Relaxed structures: Y4CuSn8

In Y4CuSn8, one Y atom in 8 (site 2 of 4) was replaced by La or Lu. All runs used one cell of 26 atoms, in which the atoms and the lattice relaxed.

Y4CuSn8 (Pmm2), relaxed in r2SCAN:
{"group": "Pmm2", "cell": {"a": 4.327, "b": 4.398, "c": 17.285}, "sites": [["Cu", "1c", 0.5, 0, 0.7726], ["Sn", "1a", 0, 0, 0.5186], ["Sn", "1a", 0, 0, 0.8583], ["Sn", "1b", 0, 0.5, 0.0465], ["Sn", "1b", 0, 0.5, 0.3402], ["Sn", "1c", 0.5, 0, 0.3442], ["Sn", "1c", 0.5, 0, 0.6296], ["Sn", "1d", 0.5, 0.5, 0.1614], ["Sn", "1d", 0.5, 0.5, 0.8571], ["Y", "1a", 0, 0, 0.1992], ["Y", "1b", 0, 0.5, 0.6983], ["Y", "1c", 0.5, 0, 0.0006], ["Y", "1d", 0.5, 0.5, 0.486]]}

Y4CuSn8 (Pmm2), relaxed in PBEsol:
{"group": "Pmm2", "cell": {"a": 4.297, "b": 4.368, "c": 16.889}, "sites": [["Cu", "1a", 0, 0, 0.7741], ["Sn", "1a", 0, 0, 0.3424], ["Sn", "1a", 0, 0, 0.6288], ["Sn", "1b", 0, 0.5, 0.1636], ["Sn", "1b", 0, 0.5, 0.8592], ["Sn", "1c", 0.5, 0, 0.5142], ["Sn", "1c", 0.5, 0, 0.8613], ["Sn", "1d", 0.5, 0.5, 0.0441], ["Sn", "1d", 0.5, 0.5, 0.3401], ["Y", "1a", 0, 0, 0.003], ["Y", "1b", 0, 0.5, 0.4866], ["Y", "1c", 0.5, 0, 0.1972], ["Y", "1d", 0.5, 0.5, 0.6981]]}

Y4CuSn8 (Pmm2), relaxed in HSE06:
{"group": "Pmm2", "cell": {"a": 4.316, "b": 4.403, "c": 17.199}, "sites": [["Cu", "1a", 0, 0, 0.7722], ["Sn", "1a", 0, 0, 0.3437], ["Sn", "1a", 0, 0, 0.6281], ["Sn", "1b", 0, 0.5, 0.1626], ["Sn", "1b", 0, 0.5, 0.8586], ["Sn", "1c", 0.5, 0, 0.5163], ["Sn", "1c", 0.5, 0, 0.8602], ["Sn", "1d", 0.5, 0.5, 0.0464], ["Sn", "1d", 0.5, 0.5, 0.3398], ["Y", "1a", 0, 0, 0.0022], ["Y", "1b", 0, 0.5, 0.4859], ["Y", "1c", 0.5, 0, 0.1986], ["Y", "1d", 0.5, 0.5, 0.6979]]}

Y4CuSn8 (Pmm2), relaxed in HSE12s:
{"group": "Pmm2", "cell": {"a": 4.315, "b": 4.407, "c": 17.22}, "sites": [["Cu", "1c", 0.5, 0, 0.7719], ["Sn", "1a", 0, 0, 0.5164], ["Sn", "1a", 0, 0, 0.8603], ["Sn", "1b", 0, 0.5, 0.0466], ["Sn", "1b", 0, 0.5, 0.3398], ["Sn", "1c", 0.5, 0, 0.3437], ["Sn", "1c", 0.5, 0, 0.6279], ["Sn", "1d", 0.5, 0.5, 0.1624], ["Sn", "1d", 0.5, 0.5, 0.8588], ["Y", "1a", 0, 0, 0.1986], ["Y", "1b", 0, 0.5, 0.698], ["Y", "1c", 0.5, 0, 0.0024], ["Y", "1d", 0.5, 0.5, 0.4858]]}

La substituting for Y (site 2 of 4) in Y4CuSn8 (Pmm2), 1 in 8, relaxed in r2SCAN:
26
Lattice="-4.3474 4.4181 0 -4.3474 -4.4181 0 4.3474 0 17.4138" pbc="T T T"
Y -4.347 0.005 0
Y -4.347 4.414 0
Sn -2.187 -2.209 0.792
Sn -2.16 2.209 0.792
Sn -4.347 -2.209 2.807
Sn -4.347 2.209 2.752
Y -6.521 0 3.404
Y -2.174 0 3.404
Sn -2.154 -2.209 5.842
Sn -2.193 2.209 5.842
Sn -4.347 0.047 5.91
Sn 0 -0.047 5.91
La -4.347 -2.209 8.412
Y -4.347 2.209 8.436
Sn -2.174 0 9.158
Sn 2.174 0 9.158
Sn -4.347 0.018 11.033
Sn 0 -0.018 11.033
Y -2.179 -2.209 12.205
Y -2.168 2.209 12.205
Cu -4.347 0.004 13.503
Cu 0 -0.004 13.503
Sn 0 2.209 14.944
Sn 0 -2.209 14.953
Sn -2.174 0 14.961
Sn 2.174 0 14.961

La substituting for Y (site 2 of 4) in Y4CuSn8 (Pmm2), 1 in 8, relaxed in PBEsol:
26
Lattice="-4.3202 4.3899 0 -4.3202 -4.3899 0 4.3202 0 16.9665" pbc="T T T"
Y -4.32 0.004 0.043
Y 0 -0.004 0.043
Sn -2.168 -2.195 0.73
Sn -2.152 2.195 0.73
Sn -4.32 2.195 2.737
Sn -4.32 -2.195 2.77
Y -6.48 0 3.291
Y -2.16 0 3.291
Sn -2.147 -2.195 5.706
Sn -4.32 0.038 5.743
Sn 0 -0.038 5.743
Sn -2.173 2.195 5.706
La -4.32 -2.195 8.218
Y -4.32 2.195 8.24
Sn -2.16 0 8.814
Sn 2.16 0 8.814
Sn -4.32 0.022 10.724
Sn 0 -0.022 10.724
Y -2.168 -2.195 11.882
Y -2.153 2.195 11.882
Cu -4.32 0.005 13.177
Cu 0 -0.005 13.177
Sn 0 -2.195 14.6
Sn -2.16 0 14.628
Sn 2.16 0 14.628
Sn 0 2.195 14.589

La substituting for Y (site 2 of 4) in Y4CuSn8 (Pmm2), 1 in 8, relaxed in HSE06:
26
Lattice="-4.3379 4.4237 0 -4.3379 -4.4237 0 4.3379 0 17.2991" pbc="T T T"
Y -4.338 0.004 0.032
Y 0 -0.004 0.032
Sn -2.18 -2.212 0.787
Sn -2.158 2.212 0.787
Sn -4.338 -2.212 2.811
Sn -4.338 2.212 2.763
Y -6.507 0 3.38
Y -2.169 0 3.38
Sn -2.156 -2.212 5.806
Sn -2.182 2.212 5.806
Sn -4.338 0.047 5.873
Sn 0 -0.047 5.873
La -4.338 -2.212 8.361
Y -4.338 2.212 8.384
Sn -2.169 0 9.037
Sn 2.169 0 9.037
Sn -4.338 0.022 10.925
Sn 0 -0.022 10.925
Y -2.177 -2.212 12.113
Y -2.161 2.212 12.113
Cu -4.338 0.004 13.402
Cu 0 -0.004 13.402
Sn 0 -2.212 14.878
Sn -2.169 0 14.894
Sn 2.169 0 14.894
Sn 0 2.212 14.868

La substituting for Y (site 2 of 4) in Y4CuSn8 (Pmm2), 1 in 8, relaxed in HSE12s:
26
Lattice="-4.337 4.4276 0 -4.337 -4.4276 0 4.337 0 17.3256" pbc="T T T"
Y -4.337 0.004 0.036
Y 0 -0.004 0.036
Sn -2.18 -2.214 0.79
Sn -2.157 2.214 0.79
Sn -4.337 -2.214 2.81
Sn -4.337 2.214 2.764
Y -6.506 0 3.384
Y -2.169 0 3.384
Sn -2.155 -2.214 5.812
Sn -2.182 2.214 5.812
Sn -4.337 0.048 5.88
Sn 0 -0.048 5.88
La -4.337 -2.214 8.372
Y -4.337 2.214 8.394
Sn -2.169 0 9.056
Sn 2.169 0 9.056
Sn -4.337 0.023 10.939
Sn 0 -0.023 10.939
Y -2.177 -2.214 12.134
Y -2.16 2.214 12.134
Cu -4.337 0.004 13.417
Cu 0 -0.004 13.417
Sn 0 -2.214 14.904
Sn -2.169 0 14.92
Sn 2.169 0 14.92
Sn 0 2.214 14.895

Lu substituting for Y (site 2 of 4) in Y4CuSn8 (Pmm2), 1 in 8, relaxed in r2SCAN:
26
Lattice="-4.3181 4.389 0 -4.3181 -4.389 0 4.3181 0 17.2523" pbc="T T T"
Y -4.318 -0.001 0.011
Y 0 0.001 0.011
Sn -2.156 -2.194 0.81
Sn -2.162 2.194 0.81
Sn -4.318 -2.194 2.789
Sn -4.318 2.194 2.8
Y -6.477 0 3.457
Y -2.159 0 3.457
Sn -2.16 -2.194 5.896
Sn -2.158 2.194 5.896
Sn -4.318 -0.022 5.969
Sn 0 0.022 5.969
Lu -4.318 -2.194 8.394
Y -4.318 2.194 8.393
Sn -2.159 0 8.91
Sn 2.159 0 8.91
Sn -4.318 -0.016 10.839
Sn 0 0.016 10.839
Y -2.153 -2.194 12.032
Y -2.165 2.194 12.032
Cu -4.318 -0.001 13.311
Cu 0 0.001 13.311
Sn 0 -2.194 14.777
Sn -2.159 0 14.802
Sn 2.159 0 14.802
Sn 0 2.194 14.78

Lu substituting for Y (site 2 of 4) in Y4CuSn8 (Pmm2), 1 in 8, relaxed in PBEsol:
26
Lattice="-4.2909 4.3597 0 -4.2909 -4.3597 0 4.2909 0 16.8639" pbc="T T T"
Y -4.291 0 0.052
Y 0 0 0.052
Sn -2.144 -2.18 0.751
Sn -2.147 2.18 0.751
Sn -4.291 -2.18 2.765
Sn -4.291 2.18 2.771
Y -6.436 0 3.343
Y -2.145 0 3.343
Sn -2.143 -2.18 5.757
Sn -4.291 -0.02 5.799
Sn 0 0.02 5.799
Sn -2.147 2.18 5.757
Lu -4.291 -2.18 8.212
Y -4.291 2.18 8.21
Sn -2.145 0 8.643
Sn 2.145 0 8.643
Sn -4.291 -0.016 10.583
Sn 0 0.016 10.583
Y -2.139 -2.18 11.761
Y -2.152 2.18 11.761
Cu -4.291 -0.001 13.038
Cu 0 0.001 13.038
Sn 0 -2.18 14.481
Sn -2.145 0 14.518
Sn 2.145 0 14.518
Sn 0 2.18 14.484

Lu substituting for Y (site 2 of 4) in Y4CuSn8 (Pmm2), 1 in 8, relaxed in HSE06:
26
Lattice="-4.3102 4.3978 0 -4.3102 -4.3978 0 4.3102 0 17.1712" pbc="T T T"
Y -4.31 0 0.04
Y 0 0 0.04
Sn -2.154 -2.199 0.802
Sn -2.157 2.199 0.802
Sn -4.31 -2.199 2.795
Sn -4.31 2.199 2.802
Y -6.465 0 3.426
Y -2.155 0 3.426
Sn -2.151 -2.199 5.855
Sn -4.31 -0.02 5.922
Sn 0 0.02 5.922
Sn -2.159 2.199 5.855
Y -4.31 2.199 8.347
Lu -4.31 -2.199 8.35
Sn -2.155 0 8.839
Sn 2.155 0 8.839
Sn -4.31 -0.011 10.769
Sn 0 0.011 10.769
Y -2.15 -2.199 11.974
Y -2.16 2.199 11.974
Cu -4.31 -0.001 13.248
Cu 0 0.001 13.248
Sn 0 -2.199 14.737
Sn 0 2.199 14.739
Sn -2.155 0 14.766
Sn 2.155 0 14.766

Lu substituting for Y (site 2 of 4) in Y4CuSn8 (Pmm2), 1 in 8, relaxed in HSE12s:
26
Lattice="-4.3097 4.4017 0 -4.3097 -4.4017 0 4.3097 0 17.1958" pbc="T T T"
Y -4.31 0 0.043
Y 0 0 0.043
Sn -2.153 -2.201 0.806
Sn -2.156 2.201 0.806
Sn -4.31 -2.201 2.795
Sn -4.31 2.201 2.802
Y -6.465 0 3.43
Y -2.155 0 3.43
Sn -2.152 -2.201 5.861
Sn -4.31 -0.018 5.929
Sn 0 0.018 5.929
Sn -2.158 2.201 5.861
Lu -4.31 -2.201 8.36
Y -4.31 2.201 8.357
Sn -2.155 0 8.855
Sn 2.155 0 8.855
Sn -4.31 -0.01 10.782
Sn 0 0.01 10.782
Y -2.15 -2.201 11.994
Y -2.159 2.201 11.994
Cu -4.31 -0.001 13.261
Cu 0 0.001 13.261
Sn 0 -2.201 14.762
Sn -2.155 0 14.79
Sn 2.155 0 14.79
Sn 0 2.201 14.763
